Relaxed structures from a DFT study of interstitial H near the interface of orthorhombic Hf0.5Zr0.5O2(100) on amorphous SiO2

They can include metastable forms and reference structures, such as a clean host or a free molecule. Learned potentials proposed many of the starting structures, and made any amorphous part.

A periodic cell (HHf25O174Si37Zr25, charge -1), relaxed in r2SCAN:
262
Lattice="11.3069 0 0 0.0483 11.343 0 0 0 25.8547" pbc="T T T"
O 11.176 10.371 0.001
O 6.667 1.082 0.142
O 0.404 1.347 0.077
O 2.852 5.998 0.174
O 4.882 7.691 0.233
O 9.217 1.863 0.312
O 0.29 6.747 0.349
O 7.222 8.854 0.28
O 5.011 4.319 0.371
O 2.314 10.883 0.491
Zr 2.459 1.783 0.774
Zr 9.073 4.101 0.918
Hf 1.073 4.901 0.869
Zr 11.293 8.675 1.091
Hf 3.49 9.328 1.098
Hf 5.814 2.814 1.26
Zr 6.798 10.728 1.274
Zr 4.627 5.934 1.35
Hf 8.239 7.421 1.395
Hf 10.429 0.608 1.473
O 4.211 1.607 1.806
O 10.87 3.708 1.816
O 8.754 10.712 1.751
O 6.581 6.28 1.891
O 1.815 8.41 1.892
O 7.615 3.332 2.369
O 2.004 3.414 2.356
O 5.296 10.075 2.399
O 0.916 1.086 2.527
O 9.929 7.934 2.517
O 8.872 5.606 2.573
O 6.459 1.011 2.735
O 3.183 5.597 2.69
O 4.122 7.922 2.675
O 11.022 10.224 2.676
O 5.248 4.037 2.98
O 0.693 6.082 2.969
O 7.483 8.658 2.997
O 9.746 1.654 3.125
O 2.998 10.684 3.061
Zr 4.569 0.514 3.613
Zr 0.269 2.858 3.576
Zr 7.037 5.116 3.622
Zr 2.364 7.317 3.622
Zr 9.251 9.687 3.707
Hf 7.908 1.819 3.994
Hf 3.402 4.075 3.995
Hf 10.292 6.291 3.986
Hf 5.631 8.586 3.958
Hf 1.227 10.905 3.984
O 3.454 1.983 4.456
O 10.301 4.232 4.512
O 5.788 6.523 4.469
O 1.216 8.798 4.51
O 8.072 11.104 4.521
O 7.27 3.558 5.041
O 9.558 8.087 5.046
O 5.051 10.337 5.032
O 0.471 1.305 5.063
O 2.734 5.814 5.144
O 1.654 3.566 5.215
O 8.438 5.831 5.212
O 6.145 1.3 5.328
O 3.929 8.086 5.276
O 10.69 10.393 5.269
O 4.659 4.245 5.707
O 0.158 6.52 5.723
O 6.942 8.81 5.683
O 2.45 11.091 5.731
O 9.116 2.01 5.772
Zr 2.282 1.814 6.282
Zr 9.096 4.081 6.274
Zr 4.556 6.345 6.274
Zr 0.059 8.636 6.261
Zr 6.839 10.895 6.274
Hf 10.348 0.646 6.603
Hf 8.112 7.424 6.577
Hf 3.637 9.685 6.606
Hf 5.841 2.885 6.654
Hf 1.347 5.141 6.651
O 6.415 6.234 7.109
O 1.912 8.559 7.133
O 4.12 1.744 7.187
O 10.935 3.969 7.164
O 8.663 10.835 7.173
O 0.81 1.137 7.619
O 9.873 7.965 7.644
O 7.605 3.445 7.722
O 3.133 5.66 7.71
O 5.39 10.243 7.662
O 8.772 5.696 7.842
O 11.024 10.226 7.828
O 1.981 3.4 7.94
O 4.266 7.991 7.877
O 6.516 1.169 7.982
O 0.739 6.274 8.348
O 7.5 8.565 8.336
O 9.75 1.76 8.436
O 5.223 3.964 8.425
O 3.051 10.821 8.388
Zr 6.931 5.235 8.906
Zr 2.492 7.447 8.88
Zr 9.201 9.754 8.882
Zr 4.731 0.651 8.96
Zr 0.163 2.897 8.954
Hf 1.2 10.848 9.141
Hf 10.195 6.443 9.176
Hf 7.915 1.947 9.348
Hf 3.408 4.063 9.346
Hf 5.69 8.722 9.288
O 5.681 6.623 9.691
O 1.199 8.788 9.655
O 10.295 4.376 9.823
O 3.515 1.984 9.99
O 8.264 11.294 9.972
O 0.616 1.228 10.13
O 9.598 8.176 10.241
O 2.717 5.846 10.272
O 5.151 10.48 10.264
O 7.289 3.724 10.423
O 8.399 6.002 10.406
O 10.698 10.403 10.367
O 6.175 1.479 10.644
O 1.587 3.568 10.636
O 3.882 8.226 10.565
O 11.304 6.571 11.022
O 7.012 8.968 10.954
O 4.645 4.312 11.063
O 2.256 10.855 11.14
O 9.156 2.23 11.153
Zr 0.133 8.693 11.447
Zr 2.178 1.573 11.521
Zr 9.038 4.304 11.498
Zr 4.454 6.424 11.458
Hf 9.998 0.442 11.673
Zr 6.741 10.984 11.687
Hf 8.238 7.585 11.84
Hf 1.229 5.295 11.858
Hf 5.903 3.068 12.114
O 6.388 6.402 12.167
O 1.822 8.254 12.311
Hf 3.353 9.527 12.317
O 10.866 4.019 12.525
O 0.268 1.508 12.63
O 8.471 11.133 12.6
O 3 5.841 12.851
O 9.893 8.213 12.894
O 3.474 1.026 12.985
O 8.783 5.837 13.007
O 10.984 10.363 12.955
O 5.163 10.412 13.105
O 6.088 1.293 13.159
O 7.45 3.834 13.24
O 4.618 7.77 13.203
O 1.906 3.305 13.276
Si 0.291 2.904 13.418
O 7.295 8.319 13.543
O 4.55 3.46 13.603
Si 6.112 7.269 13.581
Si 4.793 0.528 13.8
O 0.788 5.88 13.79
Si 10.343 9.312 14.024
Si 7.814 5.177 14.154
O 2.708 9.89 14.194
Si 2.267 6.154 14.338
Si 3.171 3.541 14.396
O 6.496 6.054 14.632
O 0.306 8.755 14.841
O 11.078 2.724 14.888
O 9.208 9.623 15.136
O 2.885 4.916 15.191
O 2.528 7.469 15.217
Si 1.877 8.96 15.202
O 4.754 0.68 15.43
O 2.878 2.386 15.498
O 8.695 4.979 15.493
O 0.396 0.301 15.974
Si 11.123 1.786 16.2
Si 4.102 1.839 16.396
O 9.529 7.351 16.448
O 9.571 1.594 16.603
O 5.093 3.127 16.604
Si 9.226 8.944 16.621
Si 9.427 5.761 16.72
O 1.788 9.569 16.728
O 10.832 5.011 17.028
Si 0.543 10.513 17.163
O 0.612 2.651 17.312
O 7.544 3.012 17.389
O 7.8 9.137 17.414
O 10.454 9.688 17.402
Si 6.082 3.492 17.834
O 3.638 1.402 17.895
Si 8.784 2.141 17.896
Si 11.144 3.829 18.11
O 8.666 5.538 18.113
O 6.14 5.06 18.261
O 0.739 0.043 18.507
O 8.238 0.871 18.709
O 9.815 3.092 18.723
Si 7.137 8.887 18.898
Si 7.397 5.768 19.049
O 5.617 2.579 19.09
O 5.53 9.049 19.196
O 0.734 4.389 19.302
O 7.351 7.348 19.282
Si 4.221 1.805 19.378
O 1.313 6.969 19.694
O 7.911 9.891 19.903
Si 8.517 0.015 20.045
Si 0.38 11.024 20.033
O 0.687 9.46 20.125
O 4.498 0.452 20.187
O 10.132 11.254 20.311
O 3.342 2.721 20.401
Si 1.213 5.489 20.354
O 7.603 5.088 20.496
O 3.174 8.723 20.475
Si 1.622 8.272 20.617
Si 4.784 8.773 20.635
O 2.691 5.17 20.889
O 5.167 4.449 21.044
O 1.142 0.582 21.084
O 7.876 0.824 21.259
Si 3.668 4.002 21.379
O 5.272 7.416 21.372
O 0.225 5.54 21.639
Si 6.622 4.628 21.7
O 5.235 9.916 21.696
Si 4.648 0.083 21.765
O 1.109 7.946 22.122
O 7.191 3.231 22.249
Si 7.171 1.637 22.429
O 3.249 0.084 22.532
O 5.648 1.1 22.523
Si 1.742 0.662 22.584
Si 0.47 6.62 22.835
O 6.48 5.726 22.886
Si 5.474 7.004 22.934
O 3.61 3.856 22.995
O 1.802 2.2 23.071
O 0.921 11.067 23.596
O 4.065 6.728 23.656
O 10.406 6.763 23.667
O 8.026 1.349 23.774
O 6.183 8.2 23.788
O 1.612 6.188 23.876
Si 2.851 2.954 24.119
Si 2.807 6.953 24.692
H 2.206 0.989 24.856
O 3.893 2.166 25.082
O 2.584 8.475 25.184
Si 1.106 11.33 25.212
Si 7.878 1.895 25.269
Si 10.181 6.436 25.264
Si 5.844 8.701 25.273
O 1.919 3.551 25.38
O 10.659 4.764 25.464
O 7.416 3.414 25.559
O 5.163 10.129 25.624
O 8.636 5.909 25.823
O 9.673 8.008 25.808

A periodic cell (HHf25O174Si37Zr25, net moment 1 μB), relaxed in r2SCAN:
262
Lattice="11.3069 0 0 0.0483 11.343 0 0 0 25.8547" pbc="T T T"
O 9.684 8.004 0.012
O 11.192 10.278 0.035
O 6.716 1.093 0.148
O 2.871 6.014 0.168
O 4.927 7.655 0.226
O 9.302 1.886 0.289
O 0.34 6.786 0.322
O 7.245 8.817 0.279
O 4.872 4.121 0.405
O 2.449 10.929 0.374
Hf 1.093 4.978 0.946
Zr 2.427 1.851 0.954
Zr 9.117 4.128 0.951
Hf 3.559 9.311 1.069
Zr 11.304 8.614 1.193
Zr 6.845 10.712 1.249
Zr 4.647 5.846 1.298
Hf 10.469 0.618 1.44
Hf 5.915 2.789 1.363
Hf 8.24 7.398 1.415
O 4.259 1.598 1.774
O 10.923 3.685 1.824
O 8.801 10.738 1.751
O 6.6 6.195 1.856
O 1.87 8.448 1.885
O 7.697 3.327 2.434
O 2.036 3.421 2.441
O 5.343 10.09 2.396
O 0.947 1.095 2.461
O 8.906 5.614 2.587
O 9.93 7.93 2.566
O 6.497 1.029 2.737
O 3.222 5.593 2.676
O 4.17 7.928 2.662
O 11.046 10.244 2.688
O 0.713 6.123 2.937
O 5.297 4.029 3.01
O 7.503 8.656 2.989
O 3.025 10.723 3.022
O 9.794 1.623 3.112
Zr 4.613 0.514 3.618
Zr 0.273 2.86 3.621
Zr 2.435 7.336 3.628
Zr 7.069 5.122 3.658
Zr 9.279 9.701 3.73
Hf 7.957 1.821 4.023
Hf 3.439 4.085 4.028
Hf 10.32 6.307 4.02
Hf 5.663 8.597 3.963
Hf 1.269 10.89 3.984
O 3.502 1.989 4.453
O 10.341 4.244 4.515
O 5.827 6.536 4.469
O 1.251 8.801 4.499
O 8.099 11.107 4.526
O 0.518 1.29 5.035
O 5.076 10.345 5.031
O 7.305 3.564 5.068
O 2.763 5.822 5.135
O 9.583 8.098 5.065
O 1.69 3.562 5.238
O 8.481 5.837 5.224
O 6.19 1.305 5.335
O 3.952 8.091 5.265
O 10.726 10.392 5.276
O 4.694 4.257 5.722
O 0.197 6.527 5.722
O 6.97 8.818 5.682
O 2.485 11.087 5.718
O 9.176 2.022 5.762
Zr 2.32 1.808 6.294
Zr 9.119 4.092 6.307
Zr 4.586 6.356 6.292
Zr 0.087 8.641 6.28
Zr 6.865 10.899 6.295
Hf 10.378 0.642 6.617
Hf 8.136 7.435 6.597
Hf 3.665 9.688 6.618
Hf 5.872 2.887 6.671
Hf 1.379 5.143 6.669
O 6.444 6.236 7.11
O 1.942 8.564 7.132
O 4.152 1.743 7.187
O 10.963 3.981 7.168
O 8.693 10.841 7.174
O 0.839 1.139 7.608
O 7.638 3.443 7.732
O 3.161 5.665 7.709
O 9.905 7.965 7.651
O 5.417 10.245 7.668
O 11.05 10.228 7.835
O 2.007 3.402 7.948
O 8.795 5.7 7.85
O 4.294 7.991 7.87
O 6.543 1.17 7.988
O 7.525 8.572 8.334
O 9.777 1.762 8.432
O 5.25 3.96 8.432
O 0.765 6.276 8.351
O 3.075 10.826 8.382
Zr 6.954 5.236 8.925
Zr 2.519 7.448 8.892
Zr 9.229 9.755 8.897
Zr 4.759 0.655 8.976
Zr 0.188 2.9 8.965
Hf 10.222 6.442 9.19
Hf 1.23 10.843 9.155
Hf 5.714 8.722 9.3
Hf 7.944 1.946 9.364
Hf 3.434 4.059 9.361
O 5.704 6.625 9.69
O 1.218 8.785 9.655
O 10.317 4.375 9.827
O 3.537 1.984 9.996
O 8.291 11.293 9.976
O 0.639 1.23 10.125
O 9.618 8.176 10.245
O 2.736 5.844 10.274
O 5.165 10.479 10.271
O 7.31 3.723 10.429
O 8.421 6.001 10.412
O 10.724 10.402 10.375
O 6.198 1.476 10.647
O 1.611 3.565 10.642
O 3.903 8.225 10.554
O 7.035 8.97 10.95
O 11.322 6.569 11.029
O 4.67 4.316 11.065
O 2.27 10.854 11.134
O 9.177 2.228 11.156
Zr 2.192 1.573 11.531
Zr 9.055 4.304 11.51
Zr 4.467 6.426 11.465
Zr 0.154 8.691 11.461
Hf 10.017 0.437 11.683
Zr 6.76 10.982 11.698
Hf 8.255 7.586 11.848
Hf 1.245 5.29 11.869
Hf 5.918 3.068 12.129
O 6.402 6.408 12.167
O 1.852 8.248 12.3
Hf 3.375 9.533 12.321
O 10.879 4.016 12.529
O 0.284 1.504 12.632
O 8.488 11.132 12.607
O 3.02 5.831 12.856
O 9.906 8.216 12.897
O 3.491 1.006 12.978
O 8.796 5.838 13.01
O 11.001 10.359 12.961
O 5.189 10.407 13.111
O 6.105 1.291 13.16
O 7.463 3.838 13.248
O 4.632 7.776 13.197
O 1.908 3.3 13.283
Si 0.293 2.897 13.43
O 7.309 8.325 13.541
O 4.547 3.442 13.597
Si 6.125 7.276 13.582
Si 4.812 0.524 13.802
O 0.807 5.878 13.793
Si 10.354 9.311 14.033
Si 7.827 5.185 14.162
O 2.718 9.888 14.183
Si 2.286 6.145 14.344
Si 3.173 3.529 14.403
O 6.505 6.06 14.631
O 0.321 8.741 14.833
O 11.053 2.712 14.889
O 9.22 9.634 15.142
O 2.896 4.905 15.197
O 2.552 7.466 15.211
Si 1.892 8.952 15.191
O 4.769 0.684 15.429
O 2.862 2.361 15.488
O 8.708 5 15.499
O 0.373 0.305 15.981
Si 11.075 1.779 16.207
Si 4.103 1.842 16.383
O 5.054 3.166 16.547
O 9.528 7.374 16.454
O 9.52 1.585 16.603
Si 9.227 8.965 16.635
Si 9.423 5.787 16.735
O 1.806 9.568 16.708
O 10.818 5.026 17.062
Si 0.566 10.508 17.154
O 0.554 2.639 17.328
O 7.5 3.086 17.318
O 7.8 9.168 17.43
O 10.468 9.698 17.403
Si 6.041 3.594 17.756
O 3.677 1.406 17.891
Si 8.7 2.178 17.859
Si 11.089 3.82 18.128
O 8.642 5.587 18.12
O 6.099 5.171 18.15
O 0.828 0 18.509
O 8.075 0.947 18.682
O 9.735 3.105 18.707
Si 7.084 8.931 18.897
Si 7.339 5.824 19.008
O 5.569 2.758 19.057
O 5.469 9.078 19.186
O 0.667 4.337 19.349
O 7.314 7.396 19.298
Si 4.26 1.859 19.355
O 1.281 6.913 19.695
O 7.802 9.964 19.912
Si 8.45 0.072 19.984
Si 0.322 10.962 19.979
O 4.723 0.545 20.15
O 0.556 9.384 20.083
O 10.074 11.266 20.094
O 3.298 2.671 20.396
O 7.474 5.077 20.427
Si 1.159 5.448 20.38
O 3.09 8.743 20.416
Si 1.555 8.247 20.58
Si 4.698 8.805 20.611
O 2.625 5.109 20.937
O 0.997 0.454 21.139
O 5.076 4.39 21.194
O 7.976 0.889 21.269
Si 3.571 3.92 21.432
O 5.199 7.451 21.351
Si 4.696 0.169 21.73
Si 6.578 4.631 21.693
O 0.176 5.539 21.668
O 5.078 9.943 21.707
O 1.085 7.951 22.107
O 7.208 3.266 22.254
O 3.266 0.422 22.376
Si 7.235 1.674 22.432
Si 1.696 0.665 22.564
O 5.748 1.061 22.571
O 6.498 5.774 22.841
Si 0.457 6.633 22.838
Si 5.465 7.025 22.896
O 3.391 3.679 23.031
O 1.403 2.148 23.148
O 4.086 6.688 23.654
O 10.404 6.792 23.689
O 1.226 10.935 23.674
O 8.104 1.435 23.781
O 6.179 8.217 23.755
O 1.614 6.209 23.867
Si 2.517 2.86 24.131
Si 2.824 6.952 24.673
H 8.615 10.474 24.912
O 3.312 1.737 24.962
O 2.65 8.483 25.166
Si 7.928 1.919 25.286
Si 10.193 6.456 25.277
Si 5.875 8.674 25.257
Si 1.142 11.112 25.263
O 1.878 3.594 25.485
O 10.689 4.804 25.521
O 7.443 3.424 25.646
O 5.213 10.108 25.623
O 0.593 1.236 25.787
O 8.647 5.909 25.822

A periodic cell (HHf25O174Si37Zr25, charge +1), relaxed in r2SCAN:
262
Lattice="11.3069 0 0 0.0483 11.343 0 0 0 25.8547" pbc="T T T"
O 9.676 8.096 0.047
O 6.702 1.158 0.104
O 11.269 10.291 0.079
O 9.321 1.968 0.249
O 2.859 6.049 0.192
O 4.918 7.689 0.224
O 7.23 8.85 0.235
O 4.876 4.158 0.403
O 0.314 6.828 0.353
H 9.052 10.083 0.442
O 2.509 10.961 0.374
Zr 2.464 1.879 0.944
Zr 9.119 4.164 0.935
Hf 1.084 4.992 0.925
Hf 3.54 9.297 1.067
O 8.828 10.733 1.136
Zr 6.687 10.748 1.156
Hf 5.924 2.826 1.344
Zr 4.636 5.875 1.313
Zr 11.303 8.628 1.263
Hf 10.527 0.701 1.364
Hf 8.216 7.429 1.431
O 4.294 1.605 1.769
O 10.927 3.679 1.802
O 6.585 6.259 1.883
O 1.864 8.498 1.916
O 0.961 1.096 2.441
O 7.689 3.344 2.419
O 2.039 3.43 2.431
O 5.26 10.089 2.35
O 8.891 5.629 2.582
O 9.901 7.933 2.608
O 6.542 0.973 2.688
O 3.219 5.6 2.69
O 4.161 7.915 2.66
O 10.894 10.308 2.7
O 0.712 6.137 2.926
O 7.499 8.816 2.913
O 9.76 1.606 3.035
O 5.299 4.048 3.005
O 3.003 10.753 3.055
Zr 4.605 0.52 3.617
Zr 0.281 2.857 3.609
Zr 7.07 5.123 3.671
Zr 2.437 7.331 3.657
Hf 5.663 8.604 3.946
Zr 9.278 9.621 3.872
Hf 7.962 1.827 4.005
Hf 3.442 4.087 4.034
Hf 10.334 6.275 4.029
Hf 1.234 10.882 3.983
O 3.51 1.998 4.444
O 10.339 4.228 4.494
O 5.854 6.567 4.473
O 1.209 8.793 4.481
O 8.139 11.125 4.491
O 0.499 1.28 5.013
O 5.093 10.338 5.008
O 7.305 3.563 5.061
O 2.767 5.822 5.144
O 9.601 8.057 5.108
O 1.687 3.556 5.227
O 8.488 5.824 5.229
O 6.192 1.302 5.3
O 3.954 8.098 5.253
O 10.735 10.364 5.322
O 7.04 8.835 5.621
O 9.182 2.017 5.738
O 4.705 4.268 5.713
O 0.212 6.509 5.718
O 2.471 11.081 5.705
Zr 2.317 1.799 6.291
Zr 9.117 4.08 6.317
Zr 4.585 6.362 6.301
Zr 0.108 8.616 6.327
Zr 6.872 10.907 6.284
Hf 10.371 0.642 6.631
Hf 8.127 7.419 6.625
Hf 3.668 9.697 6.618
Hf 5.872 2.883 6.665
Hf 1.386 5.131 6.684
O 6.442 6.234 7.11
O 1.961 8.558 7.124
O 4.152 1.732 7.165
O 10.965 3.977 7.163
O 8.695 10.831 7.162
O 0.84 1.133 7.602
O 5.428 10.243 7.643
O 7.638 3.437 7.722
O 3.171 5.661 7.714
O 9.905 7.952 7.661
O 2.01 3.396 7.943
O 8.791 5.691 7.857
O 4.3 7.992 7.859
O 11.05 10.222 7.855
O 6.546 1.168 7.965
O 0.769 6.28 8.345
O 7.521 8.566 8.317
O 9.776 1.759 8.418
O 5.251 3.942 8.423
O 3.079 10.82 8.371
Zr 6.953 5.221 8.938
Zr 2.533 7.442 8.907
Zr 9.229 9.748 8.909
Zr 4.766 0.654 8.972
Zr 0.193 2.893 8.97
Hf 10.226 6.429 9.202
Hf 1.236 10.836 9.167
Hf 5.716 8.714 9.302
Hf 7.944 1.936 9.366
Hf 3.439 4.048 9.37
O 1.221 8.777 9.649
O 5.705 6.615 9.683
O 10.322 4.364 9.826
O 3.536 1.974 9.985
O 8.281 11.283 9.955
O 0.635 1.224 10.127
O 9.619 8.168 10.245
O 2.737 5.837 10.275
O 5.17 10.475 10.253
O 7.316 3.712 10.425
O 8.425 5.989 10.415
O 10.724 10.395 10.384
O 3.909 8.218 10.545
O 6.197 1.469 10.633
O 1.617 3.556 10.638
O 7.041 8.96 10.937
O 11.324 6.558 11.031
O 9.182 2.214 11.149
O 4.677 4.309 11.058
O 2.269 10.847 11.132
Zr 2.196 1.566 11.537
Zr 9.058 4.293 11.518
Zr 4.467 6.419 11.47
Zr 0.157 8.681 11.469
Hf 10.033 0.43 11.696
Zr 6.763 10.973 11.692
Hf 1.248 5.28 11.879
Hf 8.258 7.577 11.854
Hf 5.921 3.06 12.136
O 6.401 6.404 12.164
O 1.859 8.233 12.29
Hf 3.375 9.526 12.333
O 10.882 4.003 12.533
O 0.294 1.497 12.639
O 8.492 11.119 12.592
O 3.027 5.819 12.858
O 9.911 8.208 12.898
O 3.5 0.993 12.969
O 8.797 5.831 13.01
O 11.008 10.348 12.969
O 5.196 10.399 13.104
O 6.114 1.28 13.151
O 7.468 3.833 13.245
O 4.632 7.774 13.192
O 1.914 3.294 13.279
Si 0.301 2.889 13.442
O 7.308 8.323 13.534
O 4.548 3.43 13.591
Si 6.125 7.272 13.582
Si 4.821 0.515 13.8
O 0.814 5.868 13.796
Si 10.36 9.298 14.043
Si 7.829 5.179 14.167
O 2.718 9.878 14.183
Si 3.178 3.516 14.406
Si 2.294 6.132 14.351
O 6.504 6.054 14.627
O 0.33 8.721 14.83
O 11.07 2.704 14.902
O 9.228 9.624 15.148
O 2.902 4.891 15.2
O 2.566 7.455 15.208
Si 1.898 8.937 15.196
O 4.778 0.678 15.422
O 2.86 2.341 15.479
O 8.71 4.996 15.501
O 0.381 0.297 15.998
Si 11.075 1.768 16.223
Si 4.103 1.831 16.379
O 5.038 3.168 16.535
O 9.54 7.366 16.451
O 9.514 1.573 16.595
Si 9.237 8.955 16.644
Si 9.425 5.781 16.74
O 1.816 9.553 16.709
O 10.812 5.009 17.068
Si 0.58 10.494 17.163
O 7.485 3.085 17.285
O 0.541 2.624 17.357
O 7.811 9.154 17.439
O 10.481 9.685 17.408
Si 6.034 3.6 17.738
Si 8.675 2.169 17.838
O 3.683 1.392 17.885
Si 11.062 3.806 18.143
O 6.099 5.176 18.136
O 8.64 5.593 18.124
O 0.912 11.308 18.524
O 8.033 0.942 18.657
O 9.7 3.093 18.701
Si 7.083 8.925 18.901
O 5.564 2.769 19.043
Si 7.333 5.823 19.007
O 5.464 9.075 19.173
Si 4.264 1.86 19.346
O 7.305 7.392 19.317
O 0.609 4.329 19.384
O 1.231 6.912 19.703
O 7.793 9.969 19.916
Si 8.435 0.082 19.959
Si 0.307 10.959 19.982
O 10.064 11.298 20.04
O 0.503 9.379 20.131
O 4.746 0.559 20.15
O 3.287 2.67 20.376
O 7.463 5.062 20.422
Si 1.115 5.45 20.394
O 3.061 8.749 20.362
Si 1.534 8.248 20.575
Si 4.667 8.8 20.58
O 2.586 5.107 20.935
O 0.97 0.453 21.15
O 5.05 4.405 21.164
O 7.984 0.908 21.25
O 5.144 7.439 21.33
Si 3.55 3.924 21.405
Si 4.698 0.161 21.721
Si 6.552 4.624 21.677
O 0.148 5.556 21.699
O 5.035 9.927 21.692
O 1.13 7.946 22.124
O 7.158 3.257 22.261
O 3.27 0.451 22.361
Si 7.234 1.664 22.423
Si 1.699 0.669 22.555
O 5.768 1.007 22.587
O 6.464 5.77 22.825
Si 0.451 6.657 22.852
Si 5.429 7.016 22.867
O 3.385 3.689 23.011
O 1.402 2.144 23.159
O 4.061 6.695 23.661
O 10.403 6.874 23.708
O 6.151 8.215 23.719
O 1.262 10.926 23.675
O 8.12 1.44 23.77
O 1.582 6.211 23.909
Si 2.521 2.876 24.116
Si 2.806 6.965 24.675
O 3.341 1.777 24.961
O 2.636 8.498 25.171
Si 5.865 8.674 25.216
Si 7.935 1.974 25.255
Si 10.185 6.525 25.286
Si 1.205 11.11 25.258
O 1.88 3.615 25.473
O 10.677 4.857 25.517
O 7.45 3.479 25.627
O 5.216 10.133 25.576
O 0.64 1.249 25.757
O 8.647 5.98 25.827
